Relaxed surfaces of PtGe64 (R-3m)

Miller indices refer to the conventional cell with roughly a = 16.3 Å, c = 20.0 Å. A slab's termination, or an adsorbate's site, needn't be the most stable one. Unless it was free, the lattice is the bulk crystal's, which may come from another functional.

A (10-10) slab (192 Ge and 3 Pt atoms), relaxed in r2SCAN+rVV10 with the first 81 atoms held:
195
Lattice="16.0601 0 0 0 19.6664 0 0 0 28.1284" pbc="T T F"
Ge 1.994 0.391 11.668
Ge 6.022 0.392 11.678
Ge 10.038 0.392 11.678
Ge 14.066 0.391 11.668
Ge 1.995 2.848 11.669
Ge 6.029 2.842 11.665
Ge 10.031 2.842 11.665
Ge 14.065 2.848 11.669
Ge 2.036 10.237 11.692
Ge 14.024 10.237 11.692
Ge 6.009 10.269 11.676
Ge 10.051 10.269 11.676
Ge 2.129 12.679 11.746
Ge 6.024 12.719 11.677
Ge 10.036 12.719 11.677
Ge 13.931 12.679 11.746
Ge 8.03 6.123 12.694
Ge 4.015 3.621 12.835
Ge 12.045 3.621 12.835
Ge 0 3.707 12.821
Ge 8.03 3.681 12.802
Ge 3.963 6.066 12.805
Ge 12.097 6.066 12.805
Ge 0 6.165 12.82
Ge 4.015 16.045 12.835
Ge 8.03 15.959 12.849
Ge 12.045 16.045 12.835
Ge 8.03 13.502 12.85
Ge 4.067 13.6 12.865
Ge 11.993 13.6 12.865
Ge 0 15.985 12.868
Ge 0 13.543 12.975
Ge 5.901 6.987 13.924
Ge 10.159 6.987 13.924
Ge 2.006 6.948 13.993
Ge 14.055 6.948 13.993
Ge 2.021 9.398 13.994
Ge 5.994 9.43 13.977
Ge 10.066 9.43 13.977
Ge 14.039 9.398 13.994
Ge 2.001 16.824 14.005
Ge 6.035 16.818 14.001
Ge 10.025 16.818 14.001
Ge 14.059 16.824 14.005
Ge 2.008 19.274 13.992
Ge 6.036 19.276 14.002
Ge 10.024 19.276 14.002
Ge 14.052 19.274 13.992
Ge 0 0.489 15.093
Ge 4.009 10.269 15.141
Ge 12.051 10.269 15.141
Ge 4.017 0.392 15.152
Ge 12.043 0.392 15.152
Ge 8.03 0.468 15.153
Ge 4.009 2.842 15.165
Ge 12.051 2.842 15.165
Ge 0 2.934 15.153
Ge 8.03 2.938 15.153
Pt 8.03 6.555 15.153
Ge 0 10.177 15.153
Ge 8.03 10.172 15.153
Ge 0 12.622 15.213
Ge 8.03 12.643 15.153
Ge 4.017 12.719 15.154
Ge 12.043 12.719 15.154
Ge 2.021 3.713 16.312
Ge 5.994 3.681 16.329
Ge 10.066 3.681 16.329
Ge 14.039 3.713 16.312
Ge 2.006 6.163 16.313
Ge 14.055 6.163 16.313
Ge 2.008 13.503 16.314
Ge 6.036 13.502 16.304
Ge 10.024 13.502 16.304
Ge 14.052 13.503 16.314
Ge 2.001 15.953 16.301
Ge 6.035 15.959 16.305
Ge 10.025 15.959 16.305
Ge 14.059 15.953 16.301
Ge 5.901 6.123 16.382
Ge 10.159 6.123 16.382
Ge 9.989 18.354 7.452
Ge 16.019 12.937 7.665
Ge 8.124 2.865 7.835
Ge 11.944 2.891 7.833
Ge 0.702 0.253 8.13
Ge 3.347 0.25 8.135
Ge 8.677 10.199 8.147
Ge 11.329 10.153 8.16
Ge 3.289 10.324 8.22
Ge 11.4 0.509 8.391
Ge 8.623 0.504 8.46
Ge 0.132 2.506 8.798
Ge 3.915 2.504 8.8
Ge 0.854 10.913 8.766
Ge 8.01 12.423 8.802
Ge 11.83 12.393 8.839
Ge 10.066 6.142 8.934
Ge 2.045 6.374 8.912
Ge 1.892 14.069 8.907
Ge 2.019 16.513 8.949
Ge 3.782 12.563 8.989
Ge 5.979 16.175 9.014
Ge 13.987 13.513 9.158
Ge 9.929 16.374 9.237
Ge 6.136 3.51 9.268
Ge 13.965 3.504 9.266
Ge 10.029 3.63 9.31
Ge 9.942 13.855 9.3
Ge 2.024 3.931 9.397
Ge 5.954 13.68 9.388
Ge 6.041 5.925 9.807
Ge 14.076 5.913 9.82
Ge 14.01 15.849 9.807
Pt 0.142 12.988 10.348
Ge 11.919 6.907 10.444
Ge 0.156 6.96 10.445
Ge 8.189 7.006 10.365
Ge 3.919 6.947 10.471
Ge 4.008 9.432 10.478
Ge 12.02 9.415 10.474
Ge 16.034 9.444 10.53
Ge 8.04 9.507 10.482
Ge 0.103 16.802 10.5
Ge 4.01 16.771 10.455
Ge 7.88 16.759 10.534
Ge 11.938 16.87 10.53
Ge -0.001 19.294 10.475
Ge 4.001 19.274 10.491
Ge 12.076 19.29 10.549
Ge 7.996 19.192 10.599
Ge 4.007 16.78 17.447
Ge 12.046 16.789 17.41
Ge 16.054 16.808 17.406
Ge 0.033 19.285 17.377
Ge 8.049 19.277 17.422
Ge 16.058 6.986 17.507
Ge 3.956 7.097 17.457
Ge 12.11 7.101 17.463
Ge 4.014 9.545 17.516
Ge 8.018 9.497 17.487
Ge 16.054 9.469 17.47
Ge 12.063 9.555 17.52
Ge 8.03 16.803 17.468
Ge 4.048 19.247 17.467
Ge 12.064 19.245 17.5
Ge 8.013 7.027 17.669
Ge 2.067 0.417 18.636
Ge 6.058 0.323 18.666
Ge 10.032 0.321 18.677
Ge 14.121 0.316 18.657
Ge 6.147 2.813 18.679
Ge 9.936 2.813 18.679
Ge 14.199 2.836 18.681
Ge 1.875 2.875 18.696
Ge 1.97 10.277 18.692
Ge 6.037 10.27 18.714
Ge 10.016 10.25 18.695
Ge 14.101 10.279 18.72
Ge 6.154 12.748 18.686
Ge 9.903 12.726 18.68
Ge 1.891 12.781 18.706
Ge 14.228 12.792 18.717
Ge 4.028 3.836 19.348
Ge 12.064 3.828 19.327
Ge 12.036 13.717 19.33
Ge 4.036 13.77 19.354
Ge 16.013 15.972 19.731
Ge 0 5.843 19.775
Ge 4.02 6.257 19.818
Ge 12.065 6.253 19.819
Ge 7.976 15.718 19.751
Ge 11.901 16.119 19.83
Ge 8.045 5.741 19.879
Ge 3.916 16.177 19.889
Pt 1.175 18.224 19.894
Ge 8.042 3.305 20.241
Ge 8.034 13.294 20.236
Ge 16.058 3.41 20.251
Ge 0.053 13.499 20.265
Ge 1.841 7.333 20.371
Ge 6.214 7.284 20.357
Ge 9.873 7.286 20.363
Ge 14.236 7.344 20.373
Ge 6.134 17.182 20.352
Ge 9.765 17.217 20.391
Ge 14.025 17.202 20.421
Ge 15.21 19.304 20.925
Ge 6.732 9.535 21.024
Ge 9.368 9.543 21.028
Ge 1.332 9.588 21.043
Ge 6.699 19.424 21.043
Ge 14.752 9.592 21.066
Ge 9.33 19.481 21.07
Ge 2.053 16.829 21.562

A (11-20) slab (128 Ge and 2 Pt atoms), relaxed in r2SCAN+rVV10 with the first 65 atoms held:
130
Lattice="11.3556 0 0 -0.0024 16.0584 0 0 0 28.2858" pbc="T T F"
Ge 10.601 1.062 11.017
Ge 0.752 14.996 11.017
Ge 4.992 1.018 11.145
Ge 0.699 3.026 11.11
Ge 6.395 3.026 11.138
Ge 10.66 5.039 11.125
Ge 0.72 7.039 11.14
Ge 10.634 9.019 11.14
Ge 0.693 11.019 11.125
Ge 4.958 13.032 11.138
Ge 10.654 13.033 11.11
Ge 6.361 15.04 11.145
Ge 4.95 5.007 11.152
Ge 6.369 7.013 11.15
Ge 4.984 9.045 11.15
Ge 6.403 11.051 11.152
Pt 0 0 13.146
Ge 3.579 0.99 13.146
Ge 9.099 1.067 13.146
Ge 2.088 2.953 13.146
Ge 7.804 3.11 13.146
Ge 3.514 4.971 13.146
Ge 9.264 5.073 13.146
Ge 2.13 7.001 13.146
Ge 7.806 7.05 13.146
Ge 3.547 9.008 13.146
Ge 9.224 9.057 13.146
Ge 2.09 10.986 13.146
Ge 7.839 11.088 13.146
Ge 3.549 12.948 13.146
Ge 9.265 13.105 13.146
Ge 2.255 14.992 13.146
Ge 7.774 15.069 13.146
Ge 4.992 1.018 15.146
Ge 4.95 5.007 15.14
Ge 6.369 7.013 15.141
Ge 4.984 9.045 15.141
Ge 6.403 11.051 15.14
Ge 6.361 15.04 15.146
Ge 0.699 3.026 15.182
Ge 6.395 3.026 15.153
Ge 10.66 5.039 15.167
Ge 0.72 7.039 15.151
Ge 10.634 9.019 15.151
Ge 0.693 11.019 15.167
Ge 4.958 13.032 15.153
Ge 10.654 13.033 15.182
Ge 10.601 1.062 15.275
Ge 0.752 14.996 15.275
Ge 2.198 7.073 17.109
Ge 9.155 8.985 17.109
Ge 9.156 0.956 17.212
Ge 3.587 1.058 17.161
Ge 2.134 3.039 17.167
Ge 7.795 2.997 17.163
Ge 3.559 5.032 17.159
Ge 9.22 4.99 17.154
Ge 7.768 6.972 17.16
Ge 3.586 9.087 17.16
Ge 7.794 11.027 17.159
Ge 2.133 11.068 17.154
Ge 9.219 13.02 17.167
Ge 3.558 13.061 17.163
Ge 7.766 15.001 17.161
Ge 2.197 15.102 17.212
Ge 6.742 3.045 6.747
Ge 4.612 13.013 6.747
Ge 10.315 5.019 6.776
Ge 1.038 11.039 6.776
Ge 10.518 0.941 6.925
Ge 6.569 7.113 6.88
Ge 4.784 8.946 6.88
Ge 0.835 15.118 6.925
Ge 5.499 5.036 7.531
Ge 5.854 11.022 7.531
Ge 5.349 1.154 7.559
Ge 0.19 3.033 7.578
Ge 0.37 6.893 7.591
Ge 10.983 9.166 7.591
Ge 11.163 13.025 7.578
Ge 6.004 14.904 7.559
Ge 9.198 0.997 9.02
Ge 2.155 15.061 9.02
Ge 7.758 3.011 9.085
Ge 2.123 3.072 9.071
Ge 3.599 5.021 9.076
Ge 9.267 5.039 9.099
Ge 7.717 6.968 9.089
Ge 3.636 9.09 9.089
Ge 2.087 11.019 9.099
Ge 7.754 11.037 9.076
Ge 3.596 13.047 9.085
Ge 9.231 12.986 9.071
Ge 3.513 1.052 9.154
Ge 2.228 7.055 9.163
Ge 9.126 9.003 9.163
Ge 7.84 15.007 9.154
Ge 4.982 1.022 19.213
Ge 10.592 0.956 19.19
Ge 0.719 2.889 19.168
Ge 6.367 3.042 19.215
Ge 10.623 4.873 19.169
Ge 4.933 5.056 19.21
Ge 6.401 7.025 19.224
Ge 4.952 9.034 19.224
Ge 6.421 11.003 19.21
Ge 0.731 11.185 19.169
Ge 4.986 13.016 19.215
Ge 10.635 13.169 19.168
Ge 6.372 15.037 19.213
Ge 0.762 15.103 19.19
Ge 1.096 6.555 19.267
Ge 10.257 9.504 19.267
Ge 2.887 5.146 20.586
Ge 8.466 10.912 20.586
Ge 3.038 1.113 20.705
Ge 8.321 2.958 20.687
Ge 3.032 13.1 20.687
Ge 8.315 14.946 20.705
Ge 8.285 6.885 20.817
Ge 3.069 9.174 20.817
Pt -0.001 8.029 20.869
Ge 9.509 0.925 21.461
Ge 1.769 3.083 21.454
Ge 9.609 4.909 21.483
Ge 1.744 11.15 21.483
Ge 9.584 12.976 21.454
Ge 1.844 15.134 21.461
Ge 2.095 7.166 21.799
Ge 9.258 8.892 21.799

A (11-20) slab (128 Ge and 2 Pt atoms), relaxed in r2SCAN+rVV10 with the first 65 atoms held:
130
Lattice="11.3556 0 0 -0.0024 16.0584 0 0 0 28.4459" pbc="T T F"
Pt 0 0 11.177
Ge 3.579 0.99 11.177
Ge 9.099 1.067 11.177
Ge 2.088 2.953 11.177
Ge 7.804 3.11 11.177
Ge 3.514 4.971 11.177
Ge 9.264 5.073 11.177
Ge 2.13 7.001 11.177
Ge 7.806 7.05 11.177
Ge 3.547 9.008 11.177
Ge 9.224 9.057 11.177
Ge 2.09 10.986 11.177
Ge 7.839 11.088 11.177
Ge 3.549 12.948 11.177
Ge 9.265 13.105 11.177
Ge 2.255 14.992 11.177
Ge 7.774 15.069 11.177
Ge 4.992 1.018 13.177
Ge 0.699 3.026 13.213
Ge 6.395 3.026 13.184
Ge 4.95 5.007 13.171
Ge 10.66 5.039 13.197
Ge 0.72 7.039 13.182
Ge 6.369 7.013 13.172
Ge 4.984 9.045 13.172
Ge 10.634 9.019 13.182
Ge 0.693 11.019 13.197
Ge 6.403 11.051 13.171
Ge 4.958 13.032 13.184
Ge 10.654 13.033 13.213
Ge 6.361 15.04 13.177
Ge 10.601 1.062 13.306
Ge 0.752 14.996 13.306
Ge 2.198 7.073 15.14
Ge 9.155 8.985 15.14
Ge 9.156 0.956 15.243
Ge 3.587 1.058 15.192
Ge 2.134 3.039 15.198
Ge 7.795 2.997 15.194
Ge 3.559 5.032 15.19
Ge 9.22 4.99 15.185
Ge 7.768 6.972 15.191
Ge 3.586 9.087 15.191
Ge 7.794 11.027 15.19
Ge 2.133 11.068 15.185
Ge 9.219 13.02 15.198
Ge 3.558 13.061 15.194
Ge 7.766 15.001 15.192
Ge 2.197 15.102 15.243
Ge 0.753 6.967 17.078
Ge 10.6 9.092 17.078
Ge 4.985 1.016 17.211
Ge 10.635 0.99 17.201
Ge 0.694 2.99 17.186
Ge 6.404 3.022 17.212
Ge 4.959 5.003 17.199
Ge 10.655 5.004 17.17
Ge 6.362 7.011 17.206
Ge 4.991 9.047 17.206
Ge 0.698 11.055 17.17
Ge 6.394 11.056 17.199
Ge 4.949 13.036 17.212
Ge 10.659 13.068 17.186
Ge 6.368 15.042 17.211
Ge 0.718 15.068 17.201
Ge 3.899 5.088 6.835
Ge 7.454 10.971 6.835
Ge 7.519 2.99 6.869
Ge 7.483 6.991 6.894
Ge 3.871 9.067 6.894
Ge 3.834 13.069 6.869
Ge 3.872 1.04 6.951
Ge 7.481 15.019 6.951
Ge 2.694 3.092 7.631
Ge 8.715 4.986 7.65
Ge 2.646 7.06 7.648
Ge 8.707 8.998 7.648
Ge 2.639 11.073 7.65
Ge 8.659 12.966 7.631
Ge 8.625 0.98 7.808
Ge 2.729 15.079 7.808
Ge 10.718 1.067 8.946
Ge 0.635 14.991 8.946
Ge 0.751 3.071 9.096
Ge 6.433 3.079 9.145
Ge 10.653 5.039 9.125
Ge 0.714 7.035 9.132
Ge 10.64 9.024 9.132
Ge 0.7 11.02 9.125
Ge 4.921 12.979 9.145
Ge 10.602 12.988 9.096
Ge 5.011 1.047 9.185
Ge 4.91 5.03 9.16
Ge 6.394 7.024 9.168
Ge 4.959 9.035 9.168
Ge 6.443 11.028 9.16
Ge 6.342 15.011 9.185
Ge 9.134 1.026 19.187
Ge 2.052 2.924 19.236
Ge 3.6 4.904 19.246
Ge 2.219 6.933 19.208
Ge 7.829 7.04 19.198
Ge 3.524 9.018 19.198
Ge 9.134 9.126 19.208
Ge 7.753 11.154 19.246
Ge 9.301 13.135 19.236
Ge 2.219 15.032 19.187
Ge 3.62 1.015 19.253
Ge 7.82 3.097 19.252
Ge 9.314 5.061 19.258
Pt -0.001 8.029 19.321
Ge 2.039 10.997 19.258
Ge 3.533 12.961 19.252
Ge 7.733 15.044 19.253
Ge 11.001 1.144 20.744
Ge 0.352 14.914 20.744
Ge 5.879 3.016 20.753
Ge 5.992 6.878 20.789
Ge 5.361 9.181 20.789
Ge 5.474 13.043 20.753
Ge 11.188 5.045 20.857
Ge 0.166 11.013 20.857
Ge 4.816 0.941 21.434
Ge 6.537 15.118 21.434
Ge 0.965 7.106 21.529
Ge 10.388 8.952 21.529
Ge 1.048 3.006 21.567
Ge 4.608 4.968 21.584
Ge 6.746 11.09 21.584
Ge 10.305 13.052 21.567

A (10-11) slab (64 Ge and 1 Pt atoms), relaxed in r2SCAN+rVV10:
65
Lattice="11.3556 0 0 0.0012 11.3556 0 0 0 24.2045" pbc="T T F"
Ge 8.283 0.286 6.84
Ge 11.07 3.073 6.84
Ge 4.628 3.954 6.98
Ge 7.402 6.728 6.98
Ge 2.864 5.584 7.676
Ge 5.773 8.492 7.676
Ge 1.402 1.453 7.771
Ge 9.903 9.954 7.771
Ge 9.262 2.094 8.3
Ge 0.818 10.538 8.331
Ge 0.669 4.802 8.393
Ge 6.555 10.687 8.393
Ge 6.29 5.066 8.54
Ge 3.625 7.732 8.544
Ge 3.586 2.265 8.561
Ge 9.091 7.769 8.561
Ge 7.831 3.525 9.75
Ge 5.011 0.653 9.808
Ge 10.636 0.72 9.83
Ge 10.703 6.344 9.808
Ge 2.177 9.18 9.926
Ge 2.176 3.646 10.049
Ge 7.71 9.18 10.049
Ge 4.979 6.377 10.164
Ge 6.43 2.104 11.231
Ge 9.252 4.926 11.231
Ge 0.752 7.71 11.314
Ge 3.647 10.604 11.314
Ge 0.751 2.307 11.489
Ge 3.51 5.028 11.543
Ge 6.329 7.846 11.543
Ge 9.049 10.605 11.489
Pt 0 0 12.102
Ge 2.308 0.75 12.715
Ge 5.028 3.509 12.661
Ge 7.847 6.328 12.661
Ge 10.606 9.048 12.715
Ge 7.71 0.751 12.891
Ge 10.605 3.645 12.891
Ge 2.105 6.429 12.974
Ge 4.927 9.251 12.974
Ge 6.378 4.978 14.04
Ge 3.646 2.176 14.156
Ge 9.181 7.709 14.156
Ge 9.18 2.176 14.278
Ge 0.654 5.011 14.396
Ge 0.721 10.636 14.375
Ge 6.345 10.703 14.396
Ge 3.526 7.831 14.455
Ge 2.266 3.586 15.644
Ge 7.77 9.09 15.644
Ge 7.732 3.624 15.661
Ge 5.066 6.29 15.664
Ge 4.802 0.669 15.812
Ge 10.688 6.554 15.812
Ge 10.538 0.817 15.873
Ge 2.095 9.261 15.905
Ge 1.454 1.402 16.434
Ge 9.955 9.902 16.434
Ge 5.584 2.863 16.529
Ge 8.493 5.772 16.529
Ge 3.954 4.628 17.224
Ge 6.729 7.402 17.224
Ge 0.287 8.283 17.365
Ge 3.074 11.07 17.365

A (0001) slab (128 Ge and 2 Pt atoms), relaxed in r2SCAN+rVV10 with the first 65 atoms held:
130
Lattice="16.0601 0 0 -8.03 13.9084 0 0 0 24.978" pbc="T T F"
Ge 0 4.696 10.334
Ge -3.963 11.561 10.334
Ge 3.963 11.561 10.334
Ge 2.129 1.229 10.391
Ge 6.024 1.16 10.431
Ge 10.036 1.16 10.431
Ge 13.931 1.229 10.391
Ge 4.017 4.637 10.431
Ge 8.03 4.636 10.355
Ge 12.043 4.637 10.431
Ge -1.994 8.121 10.433
Ge 1.994 8.121 10.433
Ge 6.022 8.111 10.431
Ge 10.038 8.111 10.431
Ge 8.03 11.45 10.391
Ge 0 11.575 10.433
Pt 0 0 10.823
Ge 8.03 2.333 11.214
Ge -2.008 5.797 11.216
Ge 2.008 5.797 11.216
Ge 6.036 5.788 11.214
Ge 10.024 5.788 11.214
Ge -4.013 9.271 11.216
Ge 4.013 9.271 11.216
Ge -2.006 12.748 11.216
Ge 2.006 12.748 11.216
Ge 4.067 2.348 11.313
Ge 11.993 2.348 11.313
Ge 0 2.459 11.255
Ge 8.03 9.213 11.313
Ge 0 9.272 11.291
Ge -5.901 12.679 11.255
Ge 5.901 12.679 11.255
Ge 8.03 2.332 13.671
Ge 0 2.351 13.698
Ge -2.001 5.784 13.665
Ge 2.001 5.784 13.665
Ge 6.035 5.788 13.671
Ge 10.025 5.788 13.671
Ge -4.021 9.284 13.665
Ge 4.021 9.284 13.665
Ge -5.994 12.733 13.698
Ge -2.021 12.749 13.665
Ge 2.021 12.749 13.665
Ge 5.994 12.733 13.698
Ge 4.015 2.318 13.758
Ge 12.045 2.318 13.758
Ge 0 9.272 13.762
Ge 8.03 9.272 13.758
Ge 0 0 14.44
Ge 8.03 0 14.445
Ge -4.015 6.954 14.445
Ge 4.015 6.954 14.445
Ge -2.001 3.488 14.537
Ge 2.001 3.488 14.537
Ge 6.035 3.484 14.531
Ge 10.025 3.484 14.531
Ge 0 6.921 14.504
Ge 8.03 6.94 14.531
Ge -6.009 10.432 14.537
Ge -2.036 10.448 14.504
Ge 2.036 10.448 14.504
Ge 6.009 10.432 14.537
Ge -4.009 13.897 14.537
Ge 4.009 13.897 14.537
Ge -1.934 3.434 6.729
Ge 1.934 3.434 6.729
Ge -6.023 10.516 6.729
Ge 6.023 10.516 6.729
Ge -4.089 13.866 6.729
Ge 4.089 13.866 6.729
Ge 0 6.847 7.116
Ge -2.1 10.485 7.116
Ge 2.1 10.485 7.116
Ge 5.955 3.438 7.528
Ge 10.105 3.438 7.528
Ge 8.03 7.033 7.528
Ge -4.001 6.962 7.72
Ge 4.001 6.962 7.72
Ge 0 13.893 7.72
Ge 5.849 1.043 7.917
Ge 10.212 1.043 7.917
Ge 2.144 1.238 7.931
Ge 13.916 1.238 7.931
Ge 0 4.492 7.883
Ge 3.828 4.543 7.917
Ge 12.233 4.543 7.917
Ge 8.03 4.636 7.891
Ge -1.915 8.166 7.923
Ge 1.915 8.166 7.923
Ge 6.009 8.322 7.917
Ge 10.051 8.322 7.917
Ge 8.03 11.433 7.931
Ge 0 11.484 7.923
Ge -4.14 11.662 7.883
Ge 4.14 11.662 7.883
Ge 0 0 8.096
Ge -3.843 7.053 16.927
Ge 3.843 7.053 16.927
Ge 0 13.71 16.927
Ge 0 0 16.984
Ge 6.157 3.555 17.02
Ge 9.903 3.555 17.02
Ge 0 6.845 16.966
Ge 8.03 6.799 17.02
Ge -2.102 10.486 16.966
Ge 2.102 10.486 16.966
Ge -1.843 3.461 17.053
Ge 1.843 3.461 17.053
Ge -5.954 10.582 17.053
Ge 5.954 10.582 17.053
Ge -4.111 13.774 17.053
Ge 4.111 13.774 17.053
Ge 5.98 1.119 17.233
Ge 10.08 1.119 17.233
Ge 3.959 4.62 17.233
Ge 12.101 4.62 17.233
Ge 6.008 8.17 17.233
Ge 10.052 8.17 17.233
Pt 0 9.272 17.418
Ge 1.977 1.141 17.924
Ge 14.083 1.141 17.924
Ge 8.03 11.626 17.924
Ge 8.03 4.636 18.31
Ge 0 4.713 18.27
Ge -3.948 11.552 18.27
Ge 3.948 11.552 18.27
Ge -2.04 8.094 18.367
Ge 2.04 8.094 18.367
Ge 0 11.628 18.367

A (0001) slab (128 Ge and 2 Pt atoms), relaxed in r2SCAN+rVV10 with the first 65 atoms held:
130
Lattice="16.0601 0 0 -8.03 13.9084 0 0 0 24.978" pbc="T T F"
Ge 0 4.696 10.334
Ge -3.963 11.561 10.334
Ge 3.963 11.561 10.334
Ge 2.129 1.229 10.391
Ge 6.024 1.16 10.431
Ge 10.036 1.16 10.431
Ge 13.931 1.229 10.391
Ge 4.017 4.637 10.431
Ge 8.03 4.636 10.355
Ge 12.043 4.637 10.431
Ge -1.994 8.121 10.433
Ge 1.994 8.121 10.433
Ge 6.022 8.111 10.431
Ge 10.038 8.111 10.431
Ge 8.03 11.45 10.391
Ge 0 11.575 10.433
Pt 0 0 10.823
Ge 8.03 2.333 11.214
Ge -2.008 5.797 11.216
Ge 2.008 5.797 11.216
Ge 6.036 5.788 11.214
Ge 10.024 5.788 11.214
Ge -4.013 9.271 11.216
Ge 4.013 9.271 11.216
Ge -2.006 12.748 11.216
Ge 2.006 12.748 11.216
Ge 4.067 2.348 11.313
Ge 11.993 2.348 11.313
Ge 0 2.459 11.255
Ge 8.03 9.213 11.313
Ge 0 9.272 11.291
Ge -5.901 12.679 11.255
Ge 5.901 12.679 11.255
Ge 8.03 2.332 13.671
Ge 0 2.351 13.698
Ge -2.001 5.784 13.665
Ge 2.001 5.784 13.665
Ge 6.035 5.788 13.671
Ge 10.025 5.788 13.671
Ge -4.021 9.284 13.665
Ge 4.021 9.284 13.665
Ge -5.994 12.733 13.698
Ge -2.021 12.749 13.665
Ge 2.021 12.749 13.665
Ge 5.994 12.733 13.698
Ge 4.015 2.318 13.758
Ge 12.045 2.318 13.758
Ge 0 9.272 13.762
Ge 8.03 9.272 13.758
Ge 0 0 14.44
Ge 8.03 0 14.445
Ge -4.015 6.954 14.445
Ge 4.015 6.954 14.445
Ge -2.001 3.488 14.537
Ge 2.001 3.488 14.537
Ge 6.035 3.484 14.531
Ge 10.025 3.484 14.531
Ge 0 6.921 14.504
Ge 8.03 6.94 14.531
Ge -6.009 10.432 14.537
Ge -2.036 10.448 14.504
Ge 2.036 10.448 14.504
Ge 6.009 10.432 14.537
Ge -4.009 13.897 14.537
Ge 4.009 13.897 14.537
Ge -1.948 3.429 6.72
Ge 1.948 3.429 6.72
Ge -6.035 10.507 6.72
Ge 6.035 10.507 6.72
Ge -4.087 13.881 6.72
Ge 4.087 13.881 6.72
Ge 0 6.832 7.231
Ge -2.113 10.492 7.231
Ge 2.113 10.492 7.231
Ge 5.964 3.443 7.475
Ge 10.096 3.443 7.475
Ge 8.03 7.022 7.475
Ge 8.03 0.016 7.693
Ge 4.029 6.946 7.693
Ge 12.031 6.946 7.693
Ge 5.843 1.058 7.92
Ge 10.217 1.058 7.92
Ge 2.142 1.237 7.93
Ge 13.918 1.237 7.93
Ge 0 4.457 7.876
Ge 3.838 4.531 7.92
Ge 12.222 4.531 7.92
Ge 8.03 4.636 7.891
Ge -1.943 8.151 7.928
Ge 1.943 8.151 7.928
Ge 6.025 8.319 7.92
Ge 10.035 8.319 7.92
Ge 8.03 11.435 7.93
Ge 0 11.516 7.928
Ge -4.17 11.68 7.876
Ge 4.17 11.68 7.876
Ge 0 0 8.091
Ge -3.849 7.05 16.926
Ge 3.849 7.05 16.926
Ge 0 13.717 16.926
Ge 0 0 16.971
Ge 6.157 3.555 17.02
Ge 9.903 3.555 17.02
Ge 0 6.846 16.966
Ge 8.03 6.799 17.02
Ge -2.101 10.485 16.966
Ge 2.101 10.485 16.966
Ge -1.84 3.45 17.055
Ge 1.84 3.45 17.055
Ge -5.962 10.589 17.055
Ge 5.962 10.589 17.055
Ge -4.122 13.777 17.055
Ge 4.122 13.777 17.055
Ge 5.975 1.118 17.23
Ge 10.085 1.118 17.23
Ge 3.955 4.615 17.23
Ge 12.105 4.615 17.23
Ge 6.011 8.175 17.23
Ge 10.049 8.175 17.23
Pt 0 9.272 17.42
Ge 1.966 1.135 17.961
Ge 14.094 1.135 17.961
Ge 8.03 11.639 17.961
Ge 8.03 4.636 18.31
Ge 0 4.709 18.267
Ge -3.952 11.554 18.267
Ge 3.952 11.554 18.267
Ge -2.043 8.093 18.372
Ge 2.043 8.093 18.372
Ge 0 11.631 18.372
